Relaxed structures: In0.9375Ga0.0625P/In0.6875Al0.3125As on In0.625Al0.375As(001)

Each layer is strained to the substrate's lattice, and an alloy is one quasirandom cell.

A superlattice of the two layers (Al6As24GaIn41P24), relaxed in r2SCAN:
96
Lattice="8.3835 0 0 0 8.3835 0 0 0 35.2618" pbc="T T T"
In 0.011 4.178 0.697
In 4.182 4.179 0.743
In 0.011 0.01 0.751
In 4.181 0.009 0.761
P 2.093 0.018 2.22
P 6.291 0.007 2.188
P 2.085 4.171 2.194
P 6.299 4.182 2.163
In 6.292 2.1 3.639
In 2.092 6.28 3.63
In 6.292 6.281 3.615
In 2.093 2.1 3.696
P 4.218 2.097 5.122
P 8.358 2.096 5.128
P 4.197 6.285 5.064
P 8.378 6.286 5.07
In 4.217 4.216 6.545
In 8.358 4.216 6.547
In 4.217 8.357 6.547
In 8.359 8.358 6.549
P 2.096 4.193 7.947
P 6.288 4.297 8.041
P 6.289 8.279 8.049
P 2.095 8.382 7.957
In 2.093 2.102 9.39
In 6.291 2.101 9.39
In 2.093 6.282 9.39
Ga 6.29 6.282 9.387
P 4.297 6.28 10.725
P 8.277 6.273 10.74
P 4.193 2.104 10.82
P 8.382 2.111 10.835
In 4.217 4.218 12.235
In 4.217 8.358 12.206
In 8.359 8.358 12.213
In 8.357 4.218 12.272
P 2.099 8.357 13.621
P 2.114 4.217 13.685
P 6.267 4.198 13.743
P 6.285 8.379 13.679
In 2.115 2.067 15.083
In 6.269 2.068 15.148
In 2.115 6.317 15.138
In 6.268 6.318 15.163
P 0.019 2.079 16.534
P 4.172 1.984 16.613
P 0.008 6.306 16.566
P 4.183 6.4 16.644
In 0.011 0.011 18.029
Al 4.181 0.01 17.97
In 0.013 4.183 17.96
In 4.18 4.183 17.958
As 6.163 0.021 19.431
As 2.222 0.008 19.463
As 2.098 4.187 19.51
As 6.287 4.174 19.475
In 6.246 2.094 21.039
In 2.141 6.293 21.036
In 6.248 6.292 20.975
In 2.139 2.093 21.052
As 8.379 2.089 22.546
As 8.361 6.298 22.495
As 4.223 6.184 22.619
As 4.197 2.2 22.669
Al 4.213 4.213 24.082
In 8.356 4.215 24.077
In 4.217 8.364 24.07
In 8.353 8.364 24.071
As 2.203 4.296 25.498
As 6.173 4.194 25.594
As 2.095 8.282 25.567
As 6.284 0.001 25.665
In 2.135 2.108 26.959
Al 6.25 2.103 26.963
Al 2.131 6.281 26.954
Al 6.254 6.283 26.958
As 0.001 6.261 28.222
As 8.282 2.12 28.319
As 4.193 6.38 28.35
As 4.297 2.003 28.448
Al 4.212 8.359 29.843
In 8.364 8.356 29.806
In 4.213 4.217 29.86
In 8.361 4.219 29.856
As 2.188 8.377 31.247
As 6.195 8.352 31.296
As 2.093 4.194 31.371
As 6.289 4.214 31.425
In 2.113 2.06 32.867
In 6.271 2.058 32.884
In 2.114 6.319 32.88
In 6.272 6.32 32.943
As 0.006 2.067 34.41
As 4.185 2.085 34.448
As 0.021 6.313 34.444
As 4.173 6.295 34.481
